Relaxed surfaces of Y2IrO6 (P21/c)

Miller indices refer to the conventional cell with roughly a = 5.4 Å, b = 5.8 Å, c = 9.0 Å, beta = 120.2°. A slab's termination, or an adsorbate's site, needn't be the most stable one. Unless it was free, the lattice is the bulk crystal's, which may come from another functional.

A (10-2) slab (4 Ir, 24 O and 8 Y atoms), relaxed in r2SCAN:
36
Lattice="5.8235 0 0 0 9.6912 0 0 0 22.6401" pbc="T T F"
O 2.342 2.697 7.731
O 0.566 7.541 7.729
O 3.858 0.233 8.24
O 4.872 5.079 8.242
Y 0.519 3.456 8.791
Y 2.389 8.302 8.789
O 1.206 0.605 8.948
O 1.701 5.45 8.947
Ir 2.885 1.589 9.111
Ir 0.023 6.435 9.11
O 4.5 2.546 9.523
O 4.232 7.394 9.522
O 1.977 2.883 10.347
Y 3.443 4.694 10.253
O 0.933 7.729 10.345
Y 5.289 9.539 10.254
O 3.17 0.431 10.71
O 5.562 5.278 10.71
O 0.261 1.116 11.93
O 2.653 5.964 11.93
O 3.846 3.511 12.293
O 4.891 8.356 12.295
Y 2.38 1.701 12.387
Y 0.534 6.547 12.386
O 1.323 3.848 13.117
O 1.591 8.692 13.118
Ir 2.938 4.806 13.529
Ir 5.801 9.651 13.53
O 4.122 0.945 13.693
O 4.617 5.79 13.692
Y 5.304 2.938 13.849
Y 3.434 7.783 13.852
O 0.951 1.316 14.398
O 1.966 6.161 14.4
O 3.481 3.697 14.909
O 5.257 8.545 14.911

A (10-2) slab with CO added as an adsorbate (1 C, 4 Ir, 25 O and 8 Y atoms), relaxed in r2SCAN with the first 18 atoms held:
38
Lattice="5.8235 0 0 0 9.6912 0 0 0 22.6401" pbc="T T F"
O 2.342 2.697 6.481
O 0.566 7.542 6.479
O 3.858 0.234 6.99
O 4.872 5.079 6.992
Y 0.519 3.457 7.541
Y 2.39 8.303 7.539
O 1.206 0.605 7.698
O 1.701 5.45 7.698
Ir 2.885 1.589 7.861
Ir 0.023 6.436 7.86
O 4.5 2.547 8.273
O 4.232 7.395 8.272
Y 3.443 4.694 9.003
Y 5.289 9.539 9.004
O 1.977 2.883 9.097
O 0.933 7.73 9.095
O 3.17 0.431 9.46
O 5.563 5.279 9.46
O 0.248 1.022 10.675
O 2.775 6.024 10.962
Y 0.579 6.614 11.006
O 4.834 8.262 11.012
Y 2.345 1.649 11.179
O 3.85 3.534 11.198
O 1.212 3.808 11.75
O 1.603 8.592 11.86
Ir 5.775 9.58 12.271
Ir 2.788 4.637 12.402
O 4.045 0.89 12.478
Y 3.419 7.812 12.536
Y 5.258 2.747 12.844
O 4.943 5.807 12.818
O 1.009 1.279 13.122
O 1.306 5.995 13.262
C 0.154 5.396 13.556
O 5.236 8.5 13.668
O 3.225 3.566 13.787
O 0.073 4.457 14.345

A (10-2) slab (4 Ir, 24 O and 8 Y atoms), relaxed in RPBE:
36
Lattice="5.7493 0 0 0 10.2605 0 0 0 22.928" pbc="T T F"
O 0.73 0.896 7.696
O 2.144 6.026 7.697
O 3.859 3.722 8.331
O 4.765 8.852 8.331
Y 2.368 1.976 8.698
Y 0.506 7.106 8.7
O 1.256 3.873 9.103
O 1.619 9.004 9.103
Ir 2.84 5.079 9.185
Ir 0.034 10.209 9.184
O 4.26 1.148 9.43
O 4.364 6.278 9.431
O 1.022 1.283 10.374
Y 5.272 3.132 10.385
O 1.853 6.413 10.375
Y 3.352 8.263 10.386
O 3.324 4.133 10.867
O 5.3 9.264 10.867
O 0.449 4.292 12.061
O 2.425 9.422 12.061
Y 0.478 0.163 12.543
Y 2.397 5.293 12.542
O 4.728 2.012 12.554
O 3.897 7.142 12.553
O 1.49 2.147 13.498
O 1.386 7.277 13.497
Ir 5.715 3.346 13.743
Ir 2.909 8.476 13.743
O 4.131 4.552 13.825
O 4.493 9.683 13.825
Y 3.381 1.319 14.23
Y 5.243 6.449 14.228
O 0.984 4.703 14.597
O 1.89 9.833 14.597
O 5.019 2.399 15.232
O 3.606 7.529 15.231

A (10-2) slab with H2O added as an adsorbate (2 H, 4 Ir, 25 O and 8 Y atoms), relaxed in r2SCAN with the first 12 atoms held:
39
Lattice="5.8235 0 0 0 9.6912 0 0 0 22.6401" pbc="T T F"
O 2.335 2.695 6.48
O 0.559 7.554 6.487
O 3.856 0.228 6.996
O 4.872 5.088 6.987
Y 0.518 3.465 7.548
Y 2.387 8.304 7.546
O 1.203 0.605 7.707
O 1.699 5.456 7.693
Ir 2.882 1.59 7.86
Ir 0.019 6.44 7.862
O 4.499 2.547 8.263
O 4.228 7.393 8.288
Y 3.444 4.68 8.997
Y 5.285 9.551 9.013
O 1.974 2.879 9.103
O 0.918 7.738 9.098
O 3.172 0.44 9.461
O 5.558 5.277 9.459
O 2.591 5.877 10.641
O 0.223 1.175 10.716
Y 2.387 1.688 11.145
O 3.856 3.496 11.067
Y 0.525 6.573 11.136
O 4.872 8.389 11.066
O 1.632 8.745 11.747
O 1.342 3.812 11.943
Ir 2.945 4.826 12.277
Ir 0.005 9.63 12.258
O 4.577 5.865 12.42
O 4.124 0.882 12.526
Y 5.315 2.902 12.605
Y 3.416 7.876 12.769
O 1.944 6.203 13.111
O 0.996 1.269 13.188
O 3.536 3.748 13.671
O 5.435 8.48 13.66
H 2.039 0.076 14.405
O 2.27 8.844 14.631
H 1.396 8.417 14.686

A (10-2) slab with H2O added as an adsorbate (2 H, 4 Ir, 25 O and 8 Y atoms), relaxed in r2SCAN with the first 12 atoms held:
39
Lattice="5.8235 0 0 0 9.6912 0 0 0 22.6401" pbc="T T F"
O 2.335 2.695 6.48
O 0.559 7.554 6.487
O 3.856 0.228 6.996
O 4.872 5.088 6.987
Y 0.518 3.465 7.548
Y 2.387 8.304 7.546
O 1.203 0.605 7.707
O 1.699 5.456 7.693
Ir 2.882 1.59 7.86
Ir 0.019 6.44 7.862
O 4.499 2.547 8.263
O 4.228 7.393 8.288
Y 3.445 4.679 8.992
Y 5.285 9.549 9.012
O 1.974 2.879 9.102
O 0.917 7.739 9.097
O 3.173 0.441 9.462
O 5.559 5.278 9.459
O 2.593 5.878 10.63
O 0.228 1.176 10.711
Y 2.391 1.689 11.148
O 3.857 3.495 11.063
Y 0.528 6.576 11.135
O 4.88 8.394 11.072
O 1.639 8.75 11.753
O 1.342 3.819 11.937
Ir 2.947 4.831 12.267
Ir 0.014 9.639 12.261
O 4.582 5.865 12.413
O 4.132 0.885 12.532
Y 5.317 2.91 12.605
Y 3.423 7.881 12.779
O 1.953 6.209 13.103
O 1 1.287 13.181
O 3.534 3.755 13.665
O 5.449 8.486 13.667
H 2.129 0.097 14.438
H 1.361 8.487 14.606
O 2.272 8.843 14.626

A (10-2) slab with NH3 added as an adsorbate (3 H, 4 Ir, 1 N, 24 O and 8 Y atoms), relaxed in r2SCAN with the first 12 atoms held:
40
Lattice="5.8235 0 0 0 9.6912 0 0 0 22.6401" pbc="T T F"
O 2.335 2.695 6.48
O 0.559 7.554 6.487
O 3.856 0.228 6.996
O 4.872 5.088 6.987
Y 0.518 3.465 7.548
Y 2.387 8.304 7.546
O 1.203 0.605 7.707
O 1.699 5.456 7.693
Ir 2.882 1.59 7.86
Ir 0.019 6.44 7.862
O 4.499 2.547 8.263
O 4.228 7.393 8.288
Y 3.442 4.686 8.996
Y 5.288 9.549 9.019
O 1.973 2.88 9.1
O 0.921 7.735 9.099
O 3.171 0.436 9.462
O 5.56 5.275 9.459
O 0.233 1.165 10.716
O 2.612 5.906 10.652
O 3.848 3.497 11.045
Y 2.386 1.685 11.143
Y 0.525 6.568 11.135
O 4.886 8.386 11.07
O 1.619 8.734 11.787
O 1.343 3.818 11.911
Ir 2.946 4.815 12.271
Ir 5.822 9.639 12.282
O 4.597 5.828 12.426
O 4.127 0.907 12.512
Y 5.314 2.912 12.573
Y 3.412 7.843 12.722
O 1.95 6.172 13.126
O 0.978 1.295 13.188
O 3.524 3.724 13.661
O 5.394 8.497 13.674
H 2.183 0.112 14.512
N 2.433 8.843 14.757
H 1.554 8.374 14.953
H 2.988 8.871 15.603

A (10-2) slab with NH3 added as an adsorbate (3 H, 4 Ir, 1 N, 24 O and 8 Y atoms), relaxed in r2SCAN with the first 12 atoms held:
40
Lattice="5.8235 0 0 0 9.6912 0 0 0 22.6401" pbc="T T F"
O 2.335 2.695 6.48
O 0.559 7.554 6.487
O 3.856 0.228 6.996
O 4.872 5.088 6.987
Y 0.518 3.465 7.548
Y 2.387 8.304 7.546
O 1.203 0.605 7.707
O 1.699 5.456 7.693
Ir 2.882 1.59 7.86
Ir 0.019 6.44 7.862
O 4.499 2.547 8.263
O 4.228 7.393 8.288
Y 3.442 4.685 8.994
Y 5.288 9.55 9.02
O 1.973 2.88 9.1
O 0.92 7.736 9.1
O 3.171 0.436 9.462
O 5.56 5.276 9.459
O 0.233 1.165 10.715
O 2.611 5.905 10.65
O 3.849 3.497 11.043
Y 2.385 1.685 11.142
Y 0.526 6.57 11.134
O 4.889 8.387 11.073
O 1.622 8.739 11.792
O 1.343 3.816 11.909
Ir 2.944 4.815 12.269
Ir 5.822 9.643 12.284
O 4.597 5.827 12.425
O 4.125 0.908 12.512
Y 5.312 2.916 12.573
Y 3.415 7.84 12.724
O 1.948 6.172 13.123
O 0.972 1.301 13.188
O 3.522 3.724 13.66
O 5.396 8.5 13.679
H 2.304 0.142 14.543
N 2.424 8.843 14.748
H 1.482 8.466 14.849
H 2.905 8.764 15.635
